Relaxed structures: F-43m ZnSe(110) on I-42d CuInS2(101)

3 cells of ZnSe(110) on 2 of CuInS2(101), with [001] along [010]; the film is strained by +3.5% and −2.6% in the plane and +0.4% along its normal. The learned potential PET-MAD placed the film on the substrate, for up to three pairs of terminations. DFT then relaxed up to 6 Å on each side of the interface, with the rest of the substrate held and the rest of the film rigid, and the same atoms of each slab alone.

The interface (20 Cu, 20 In, 40 S, 30 Se and 30 Zn atoms), relaxed in r2SCAN+rVV10:
140
Lattice="5.4971 0 0 0 12.3887 0 0 0 57.6" pbc="T T F"
S 1.353 5.666 6.934
S 4.101 11.86 6.934
S 4.359 3.288 8.135
S 1.611 9.483 8.135
In 3.139 1.217 8.219
In 0.39 7.411 8.219
In 2.766 5.019 8.799
In 0.017 11.214 8.799
S 1.266 0.827 9.716
S 4.014 7.021 9.716
Cu 5.394 2.672 10.074
Cu 2.646 8.867 10.074
S 1.237 4.461 10.718
S 3.985 10.655 10.718
Cu 2.767 0.115 11.321
Cu 0.018 6.309 11.321
S 4.109 1.922 11.83
S 1.361 8.117 11.83
In 2.748 3.852 12.578
In 0 10.046 12.578
S 4.282 5.705 13.194
S 1.534 11.899 13.194
In 0 1.364 13.81
In 2.748 7.559 13.81
S 1.374 3.289 14.569
S 4.123 9.483 14.569
Cu 0 5.071 15.041
Cu 2.748 11.266 15.041
S 3.963 0.73 15.657
S 1.215 6.925 15.657
Cu 2.748 2.584 16.273
Cu 0 8.778 16.273
S 4.123 4.367 16.746
S 1.374 10.561 16.746
In 0 0.097 17.504
In 2.748 6.291 17.504
S 1.534 1.95 18.12
S 4.282 8.144 18.12
In 0 3.803 18.736
In 2.748 9.998 18.736
S 1.374 5.728 19.495
S 4.123 11.922 19.495
Cu 2.748 1.316 19.968
Cu 0 7.51 19.968
S 3.963 3.17 20.583
S 1.215 9.364 20.583
Cu 2.748 5.023 21.199
Cu 0 11.217 21.199
S 1.374 0.611 21.672
S 4.123 6.806 21.672
In 0 2.536 22.431
In 2.748 8.73 22.431
S 1.534 4.389 23.047
S 4.282 10.584 23.047
In 2.748 0.048 23.662
In 0 6.243 23.662
S 4.123 1.972 24.421
S 1.374 8.167 24.421
Cu 2.748 3.755 24.894
Cu 0 9.95 24.894
S 3.963 5.609 25.51
S 1.215 11.803 25.51
Cu 2.808 7.524 26.114
Cu 5.425 1.203 26.157
S 1.418 2.944 26.554
S 4.131 9.288 26.686
In 0.145 4.942 27.172
In 2.718 11.195 27.441
S 1.343 6.963 27.82
S 4.42 0.568 28.123
In 2.918 2.479 28.471
In 5.236 8.669 28.867
S 4.284 4.431 29.137
Cu 2.892 6.12 29.134
S 1.2 10.759 29.408
Cu 0.413 0.407 30.085
S 3.4 7.835 30.448
S 1.881 2.174 30.645
Cu 0.341 3.718 30.599
Cu 1.714 9.194 30.905
Se 5.005 0.54 32.366
Zn 3.554 2.566 32.384
Zn 4.114 6.935 32.488
Se 5.014 4.679 32.565
Se 0.097 8.93 32.632
Zn 4.176 10.811 32.993
Zn 0.973 0.627 34.363
Se 2.527 6.759 34.431
Se 2.347 2.64 34.495
Zn 1.042 4.724 34.452
Se 2.424 10.954 34.592
Zn 1.257 8.804 34.727
Se 5.202 0.608 36.483
Zn 3.814 2.65 36.478
Se 5.195 4.704 36.512
Zn 3.837 6.739 36.498
Se 5.161 8.838 36.55
Zn 3.876 10.956 36.558
Zn 1.09 0.585 38.512
Se 2.438 2.65 38.512
Zn 1.09 4.715 38.512
Se 2.438 6.779 38.512
Zn 1.09 8.844 38.512
Se 2.438 10.909 38.512
Se 5.187 0.585 40.516
Zn 3.838 2.65 40.516
Se 5.187 4.715 40.516
Zn 3.838 6.78 40.516
Se 5.187 8.844 40.516
Zn 3.838 10.909 40.516
Zn 1.09 0.585 42.52
Se 2.438 2.65 42.519
Zn 1.09 4.715 42.52
Se 2.438 6.779 42.519
Zn 1.09 8.844 42.52
Se 2.438 10.909 42.519
Se 5.187 0.585 44.523
Zn 3.838 2.65 44.523
Se 5.187 4.715 44.523
Zn 3.838 6.78 44.523
Se 5.187 8.844 44.523
Zn 3.838 10.909 44.523
Zn 1.1 0.592 46.503
Se 2.453 2.656 46.54
Zn 1.1 4.722 46.503
Se 2.453 6.786 46.54
Zn 1.1 8.851 46.503
Se 2.453 10.915 46.54
Se 5.182 0.596 48.508
Se 5.182 4.725 48.508
Se 5.182 8.855 48.508
Zn 3.827 2.661 48.597
Zn 3.827 6.791 48.597
Zn 3.827 10.92 48.597
Zn 1.502 0.597 50.072
Zn 1.502 4.727 50.072
Zn 1.502 8.856 50.072
Se 2.566 2.662 50.675
Se 2.566 6.791 50.675
Se 2.566 10.921 50.675

The strained slab of F-43m ZnSe(110) alone (30 Se and 30 Zn atoms), relaxed in r2SCAN+rVV10:
60
Lattice="5.4971 0 0 0 12.3887 0 0 0 32" pbc="T T F"
Se 5.319 0.587 6.842
Se 5.318 4.717 6.841
Se 5.318 8.846 6.842
Zn 4.255 2.652 7.446
Zn 4.254 6.782 7.447
Zn 4.255 10.911 7.447
Zn 1.082 0.586 8.921
Zn 1.082 4.716 8.921
Zn 1.082 8.845 8.921
Se 2.438 2.651 9.01
Se 2.438 6.78 9.011
Se 2.438 10.909 9.011
Se 5.206 0.582 10.979
Zn 3.853 2.647 11.015
Se 5.206 4.712 10.979
Zn 3.853 6.777 11.015
Se 5.206 8.84 10.979
Zn 3.853 10.906 11.015
Zn 1.093 0.575 12.996
Se 2.441 2.64 12.995
Zn 1.093 4.705 12.996
Se 2.441 6.77 12.995
Zn 1.093 8.835 12.996
Se 2.441 10.899 12.995
Se 5.189 0.575 14.999
Zn 3.841 2.64 15
Se 5.189 4.705 14.999
Zn 3.841 6.77 15
Se 5.189 8.834 14.999
Zn 3.841 10.899 15
Zn 1.093 0.575 17.003
Se 2.441 2.64 17.003
Zn 1.093 4.705 17.003
Se 2.441 6.77 17.003
Zn 1.093 8.835 17.003
Se 2.441 10.899 17.003
Se 5.189 0.575 19.007
Zn 3.841 2.64 19.007
Se 5.189 4.705 19.007
Zn 3.841 6.77 19.007
Se 5.189 8.834 19.007
Zn 3.841 10.899 19.007
Zn 1.103 0.583 20.987
Se 2.456 2.646 21.024
Zn 1.103 4.712 20.987
Se 2.456 6.776 21.024
Zn 1.103 8.842 20.987
Se 2.456 10.906 21.024
Se 5.185 0.586 22.992
Se 5.185 4.715 22.992
Se 5.185 8.845 22.992
Zn 3.83 2.651 23.081
Zn 3.83 6.781 23.081
Zn 3.83 10.91 23.081
Zn 1.504 0.587 24.555
Zn 1.504 4.717 24.555
Zn 1.504 8.846 24.555
Se 2.569 2.652 25.159
Se 2.569 6.781 25.159
Se 2.569 10.911 25.159

The interface (20 Cu, 20 In, 40 S, 30 Se and 30 Zn atoms), relaxed in r2SCAN+rVV10:
140
Lattice="5.4971 0 0 0 12.3887 0 0 0 57.6" pbc="T T F"
S 1.465 2.058 6.982
S 4.213 8.253 6.982
Cu 5.491 0.662 7.619
Cu 2.743 6.857 7.619
Cu 0.31 3.42 8.27
Cu 3.058 9.614 8.27
S 1.242 5.568 8.449
S 3.99 11.762 8.449
In 2.645 1.441 9.03
In 5.393 7.635 9.03
S 4.224 3.237 9.813
S 1.476 9.432 9.813
In 2.75 5.154 10.398
In 0.001 11.348 10.398
S 1.394 0.859 11.137
S 4.143 7.053 11.137
Cu 0.013 2.629 11.62
Cu 2.761 8.823 11.62
S 1.215 4.486 12.232
S 3.963 10.68 12.232
Cu 2.748 0.145 12.847
Cu 0 6.339 12.847
S 4.123 1.927 13.32
S 1.374 8.122 13.32
In 2.748 3.852 14.079
In 0 10.046 14.079
S 4.282 5.705 14.695
S 1.534 11.899 14.695
In 0 1.364 15.311
In 2.748 7.559 15.311
S 1.374 3.289 16.069
S 4.123 9.483 16.069
Cu 0 5.071 16.542
Cu 2.748 11.266 16.542
S 3.963 0.73 17.158
S 1.215 6.925 17.158
Cu 2.748 2.584 17.774
Cu 0 8.778 17.774
S 4.123 4.367 18.247
S 1.374 10.561 18.247
In 0 0.097 19.005
In 2.748 6.291 19.005
S 1.534 1.95 19.621
S 4.282 8.144 19.621
In 0 3.803 20.237
In 2.748 9.998 20.237
S 1.374 5.728 20.996
S 4.123 11.922 20.996
Cu 2.748 1.316 21.468
Cu 0 7.51 21.468
S 3.963 3.17 22.084
S 1.215 9.364 22.084
Cu 2.748 5.023 22.7
Cu 0 11.217 22.7
S 1.374 0.611 23.173
S 4.123 6.806 23.173
In 0 2.536 23.932
In 2.748 8.73 23.932
S 1.534 4.389 24.547
S 4.282 10.584 24.547
In 2.748 0.048 25.163
In 0 6.243 25.163
S 1.36 8.193 25.876
S 4.162 1.919 25.978
Cu 2.771 3.707 26.354
Cu 0.005 9.965 26.395
S 3.945 5.587 26.972
S 1.219 11.806 27.053
Cu 2.85 7.561 27.491
Cu 5.437 1.179 27.793
S 1.336 3.005 28.023
S 4.233 9.251 28.149
In 0.135 5.108 28.727
In 2.729 11.034 28.849
S 1.567 6.96 29.256
S 4.165 0.489 29.798
In 2.813 2.606 29.9
In 5.228 8.261 30.353
S 4.63 4.04 30.705
S 1.076 10.608 30.734
Zn 3.646 0.276 32.252
Zn 3.691 8.012 32.39
Se 2.175 2.224 32.46
Se 1.998 6.326 32.505
Se 2.468 10.412 32.489
Zn 3.433 4.441 32.676
Se 4.982 0.126 34.326
Zn 0.848 10.467 34.438
Zn 0.733 2.236 34.468
Se 4.975 4.315 34.544
Se 4.966 8.445 34.48
Zn 0.863 6.39 34.566
Zn 3.603 0.157 36.413
Se 2.213 2.196 36.434
Se 2.231 10.5 36.449
Zn 3.548 4.269 36.491
Se 2.263 6.364 36.537
Zn 3.58 8.436 36.47
Se 4.977 0.159 38.467
Zn 0.829 2.224 38.467
Se 4.977 4.289 38.467
Zn 0.829 6.354 38.467
Se 4.977 8.418 38.467
Zn 0.829 10.483 38.467
Zn 3.577 0.16 40.471
Se 2.228 2.224 40.471
Zn 3.577 4.289 40.471
Se 2.228 6.354 40.471
Zn 3.577 8.419 40.471
Se 2.228 10.483 40.471
Se 4.977 0.159 42.474
Zn 0.829 2.224 42.475
Se 4.977 4.289 42.474
Zn 0.829 6.354 42.475
Se 4.977 8.418 42.474
Zn 0.829 10.483 42.475
Zn 3.577 0.16 44.478
Se 2.228 2.224 44.478
Zn 3.577 4.289 44.478
Se 2.228 6.354 44.478
Zn 3.577 8.419 44.478
Se 2.228 10.483 44.478
Se 4.962 0.166 46.495
Zn 0.818 2.231 46.458
Se 4.962 4.295 46.495
Zn 0.818 6.361 46.458
Se 4.962 8.425 46.495
Zn 0.818 10.491 46.458
Se 2.233 2.235 48.463
Se 2.233 6.364 48.463
Se 2.233 10.494 48.463
Zn 3.588 0.171 48.552
Zn 3.588 4.3 48.552
Zn 3.588 8.43 48.552
Zn 0.416 2.236 50.026
Zn 0.416 6.366 50.026
Zn 0.416 10.495 50.026
Se 4.849 0.171 50.63
Se 4.849 4.301 50.63
Se 4.849 8.43 50.63
